Relaxed structures: Fdd2 Ba3P4(010) on R-3m NaErS2(0001)

3 cells of Ba3P4(010) on 10 of NaErS2(0001), with [101] along [1-210]; the film is strained by +1.6% and −5.0% in the plane and +1.6% along its normal. The learned potential PET-MAD placed the film on the substrate, for up to three pairs of terminations. DFT then relaxed up to 6 Å on each side of the interface, with the rest of the substrate held and the rest of the film rigid, and the same atoms of each slab alone.

The interface (45 Ba, 30 Er, 30 Na, 60 P and 60 S atoms), relaxed in r2SCAN+rVV10:
225
Lattice="-7.828 0 0 1.957 -16.948 0 0 0 56" pbc="T T F"
Na -3.941 -13.574 6.853
Na -5.898 -10.184 6.853
Na -0.027 -6.795 6.853
Na -1.984 -3.405 6.853
Na -3.941 -0.015 6.853
S -1.964 -14.692 8.218
S -3.921 -11.302 8.218
S -5.878 -7.913 8.218
S -0.007 -4.523 8.218
S -1.964 -1.134 8.218
S -5.87 -14.686 8.273
S 0.001 -11.296 8.273
S -1.956 -7.907 8.273
S -3.913 -4.517 8.273
S -5.87 -1.127 8.273
Er -3.937 -15.83 9.803
Er 0.014 -15.812 9.753
Er -5.894 -12.44 9.803
Er -1.943 -12.422 9.753
Er -0.023 -9.05 9.803
Er -3.9 -9.033 9.753
Er -1.98 -5.661 9.803
Er -5.857 -5.643 9.753
Er -3.937 -2.271 9.803
Er 0.014 -2.253 9.753
S -1.94 -16.936 11.305
S -0.02 -13.569 11.309
S -3.897 -13.546 11.305
S -5.854 -10.157 11.305
S -1.977 -10.179 11.309
S -3.934 -6.789 11.309
S 0.017 -6.767 11.305
S -5.891 -3.4 11.309
S -1.94 -3.377 11.305
S -0.02 -0.01 11.309
Na -5.871 -14.688 13.088
Na -1.957 -14.688 13.088
Na -3.914 -11.299 13.088
Na 0 -11.299 13.088
Na -5.871 -7.909 13.088
Na -1.957 -7.909 13.088
Na -3.914 -4.519 13.088
Na 0 -4.519 13.088
Na -5.871 -1.13 13.088
Na -1.957 -1.13 13.088
S -3.914 -15.818 14.864
S 0 -15.818 14.864
S -5.871 -12.429 14.864
S -1.957 -12.429 14.864
S -3.914 -9.039 14.864
S 0 -9.039 14.864
S -5.871 -5.649 14.864
S -1.957 -5.649 14.864
S -3.914 -2.26 14.864
S 0 -2.26 14.864
Er -3.914 -13.558 16.361
Er 0 -13.558 16.361
Er -5.871 -10.169 16.361
Er -1.957 -10.169 16.361
Er -3.914 -6.779 16.361
Er 0 -6.779 16.361
Er -5.871 -3.39 16.361
Er -1.957 -3.39 16.361
Er -3.914 0 16.361
Er 0 0 16.361
S -5.871 -14.688 17.858
S -1.957 -14.688 17.858
S -3.914 -11.299 17.858
S 0 -11.299 17.858
S -5.871 -7.909 17.858
S -1.957 -7.909 17.858
S -3.914 -4.519 17.858
S 0 -4.519 17.858
S -5.871 -1.13 17.858
S -1.957 -1.13 17.858
Na -3.914 -15.818 19.633
Na 0 -15.818 19.633
Na -5.871 -12.429 19.633
Na -1.957 -12.429 19.633
Na -3.914 -9.039 19.633
Na 0 -9.039 19.633
Na -5.871 -5.649 19.633
Na -1.957 -5.649 19.633
Na -3.914 -2.26 19.633
Na 0 -2.26 19.633
S -1.936 -3.391 21.335
S -5.847 -16.909 21.39
S -1.961 -16.927 21.374
S -3.934 -6.817 21.385
S 0.029 -6.81 21.417
S -5.864 -3.388 21.354
S -3.929 -13.513 21.48
S 0.023 -13.509 21.476
S -1.957 -10.218 21.522
S -5.878 -10.195 21.574
Er -3.889 -4.521 22.791
Er -1.936 -1.13 22.84
Er -1.953 -14.679 22.908
Er -1.964 -7.889 22.899
Er 0.011 -4.504 22.878
Er -5.866 -1.132 22.881
Er -5.86 -14.703 22.958
Er -5.857 -7.882 22.967
Er -3.898 -11.313 23.082
Er -0.022 -11.319 23.064
S -0.016 -15.861 24.328
S -1.957 -5.63 24.299
S -3.888 -2.282 24.313
S 0.003 -2.25 24.299
S -3.865 -15.849 24.43
S -5.821 -5.566 24.431
S -3.891 -8.97 24.457
S -0.039 -8.954 24.536
S -5.889 -12.488 24.595
S -1.954 -12.5 24.579
Na -3.802 -0.163 25.883
Na -5.863 -9.927 26.089
Na 0.08 -6.452 26.071
Na -3.836 -4.273 26.112
Na 0.043 -13.937 26.204
Ba -4.013 -13.966 26.995
Ba -2.113 -8.832 27.131
Ba 0.028 -2.72 27.312
P 1.676 -16.468 27.74
P -1.994 -5.282 27.856
P -4.177 -10.984 27.955
P -1.077 -14.051 28.921
P 0.923 -8.392 28.863
P -4.779 -2.781 28.885
P 1.135 -14.777 29.03
P -4.755 -9.199 29.111
P -2.619 -3.563 29.144
Ba -4.623 -6.032 29.351
Ba 1.101 -11.65 29.486
Ba -2.721 -0.322 29.467
P -0.674 -9.141 30.247
P -2.613 -14.83 30.334
P -6.39 -3.526 30.263
Ba -6.671 -0.272 30.549
Ba -2.756 -11.629 30.633
Ba -0.729 -5.951 30.615
Ba 0.045 -14.441 32.187
Ba -5.84 -8.779 32.175
Ba -3.844 -3.154 32.189
P -5.469 -12.067 32.416
P -3.497 -6.424 32.395
P -1.532 -0.77 32.395
P -5.845 -16.84 33.67
P -3.888 -11.191 33.67
P -1.931 -5.542 33.67
Ba -3.887 -14.405 33.761
P -1.745 -12.049 33.785
Ba -1.93 -8.756 33.761
P 0.212 -6.4 33.785
Ba 0.027 -3.107 33.761
P -5.659 -0.751 33.785
P -1.206 -13.729 35.144
P 0.751 -8.079 35.144
P -5.12 -2.43 35.144
Ba 1.082 -11.462 35.293
Ba -4.789 -5.813 35.293
Ba -2.832 -0.163 35.293
Ba -2.829 -11.459 36.84
Ba -0.872 -5.81 36.84
Ba -6.743 -0.161 36.84
P -5.121 -13.729 36.985
P -3.164 -8.08 36.985
P -1.207 -2.43 36.985
P -5.659 -12.047 38.34
P -3.702 -6.398 38.34
P -1.745 -0.749 38.34
Ba 0.027 -14.407 38.373
Ba -5.844 -8.758 38.373
Ba -3.887 -3.109 38.373
P -1.932 -16.848 38.462
P 0.026 -11.198 38.462
P -5.846 -5.549 38.462
P -1.529 -12.04 39.772
P 0.428 -6.391 39.772
P -5.443 -0.742 39.772
Ba -3.75 -14.4 39.889
Ba -1.793 -8.751 39.889
Ba 0.164 -3.102 39.889
Ba 1.148 -11.574 41.495
Ba -4.723 -5.925 41.495
Ba -2.766 -0.276 41.495
P 1.409 -14.863 41.618
P -4.462 -9.214 41.618
P -2.505 -3.564 41.618
P -4.866 -14.016 42.927
P -2.909 -8.366 42.927
P -0.952 -2.717 42.927
P -2.724 -14.874 43.042
Ba -2.909 -11.581 43.017
P -0.767 -9.225 43.042
Ba -0.952 -5.931 43.017
P -6.638 -3.575 43.042
Ba -6.823 -0.282 43.017
P -2.19 -16.542 44.405
P -0.233 -10.893 44.405
P -6.104 -5.243 44.405
Ba 0.119 -14.285 44.577
Ba -5.752 -8.635 44.577
Ba -3.795 -2.986 44.577
Ba -3.825 -14.192 46.09
Ba -1.868 -8.543 46.09
Ba 0.088 -2.893 46.09
P 1.774 -16.494 46.349
P -4.097 -10.845 46.349
P -2.14 -5.196 46.349
Ba 0.877 -11.471 47.397
Ba -4.994 -5.821 47.397
Ba -3.037 -0.172 47.397
P -0.974 -14.005 47.726
P -6.845 -8.356 47.726
P -4.888 -2.707 47.726
P 1.18 -14.82 47.763
P -4.691 -9.171 47.763
P -2.734 -3.522 47.763
P -2.547 -14.807 49.027
P -0.59 -9.158 49.027
P -6.461 -3.508 49.027
Ba -2.717 -11.488 49.143
Ba -0.76 -5.839 49.143
Ba -6.631 -0.19 49.143

The strained slab of Fdd2 Ba3P4(010) alone (45 Ba and 60 P atoms), relaxed in r2SCAN+rVV10:
105
Lattice="-7.828 0 0 1.957 -16.948 0 0 0 34.56" pbc="T T F"
Ba -3.849 -14.123 6.458
Ba -1.892 -8.474 6.459
Ba 0.065 -2.825 6.458
P 1.852 -16.52 6.667
P -4.019 -10.871 6.667
P -2.062 -5.221 6.667
P -0.912 -14.003 7.95
P 1.234 -14.884 8.037
P -4.638 -9.234 8.037
P -6.783 -8.354 7.951
P -2.681 -3.585 8.037
P -4.826 -2.705 7.95
Ba 1.184 -11.61 8.185
Ba -4.687 -5.961 8.185
Ba -2.73 -0.311 8.184
P -2.51 -14.832 9.278
P -0.554 -9.182 9.278
P -6.424 -3.533 9.278
Ba -2.72 -11.574 9.549
Ba -0.763 -5.925 9.549
Ba -6.633 -0.276 9.549
Ba 0.108 -14.435 11.115
Ba -5.763 -8.786 11.116
Ba -3.806 -3.136 11.115
P -5.442 -12.069 11.299
P -3.485 -6.42 11.299
P -1.528 -0.771 11.299
P -5.833 -16.84 12.582
P -3.876 -11.191 12.582
P -1.919 -5.542 12.582
Ba -3.876 -14.406 12.673
P -1.734 -12.05 12.697
Ba -1.919 -8.756 12.673
P 0.223 -6.4 12.697
Ba 0.038 -3.107 12.673
P -5.648 -0.751 12.697
P -1.194 -13.729 14.056
P 0.763 -8.08 14.056
P -5.108 -2.43 14.056
Ba 1.094 -11.462 14.205
Ba -4.777 -5.813 14.205
Ba -2.82 -0.164 14.205
Ba -2.818 -11.46 15.752
Ba -0.861 -5.81 15.752
Ba -6.732 -0.161 15.752
P -5.109 -13.729 15.896
P -3.152 -8.08 15.896
P -1.195 -2.431 15.896
Ba 0.039 -14.408 17.285
P -5.647 -12.048 17.252
Ba -5.832 -8.758 17.285
P -3.69 -6.398 17.252
Ba -3.875 -3.109 17.285
P -1.733 -0.749 17.252
P -1.92 -16.848 17.373
P 0.037 -11.198 17.373
P -5.834 -5.549 17.373
P -1.517 -12.04 18.684
P 0.439 -6.391 18.684
P -5.431 -0.742 18.684
Ba -3.738 -14.401 18.801
Ba -1.781 -8.751 18.801
Ba 0.176 -3.102 18.801
Ba 1.16 -11.575 20.407
Ba -4.711 -5.925 20.407
Ba -2.754 -0.276 20.407
P 1.42 -14.863 20.53
P -4.451 -9.214 20.53
P -2.494 -3.564 20.53
P -4.855 -14.016 21.839
P -2.898 -8.367 21.839
P -0.941 -2.717 21.839
Ba -2.897 -11.581 21.929
Ba -0.94 -5.932 21.929
Ba -6.811 -0.282 21.929
P -2.712 -14.874 21.954
P -0.755 -9.225 21.954
P -6.626 -3.576 21.954
P -2.178 -16.542 23.317
P -0.221 -10.893 23.317
P -6.092 -5.243 23.317
Ba 0.131 -14.285 23.489
Ba -5.74 -8.636 23.489
Ba -3.783 -2.986 23.489
Ba -3.814 -14.192 25.002
Ba -1.857 -8.543 25.002
Ba 0.1 -2.893 25.002
P 1.786 -16.494 25.261
P -4.085 -10.845 25.261
P -2.128 -5.196 25.261
Ba 0.888 -11.471 26.309
Ba -4.983 -5.822 26.309
Ba -3.026 -0.172 26.309
P -0.962 -14.006 26.638
P -6.833 -8.356 26.638
P -4.876 -2.707 26.638
P 1.192 -14.821 26.674
P -4.68 -9.171 26.674
P -2.723 -3.522 26.674
P -2.536 -14.807 27.939
P -0.579 -9.158 27.939
P -6.45 -3.509 27.939
Ba -2.705 -11.489 28.055
Ba -0.748 -5.839 28.055
Ba -6.619 -0.19 28.055
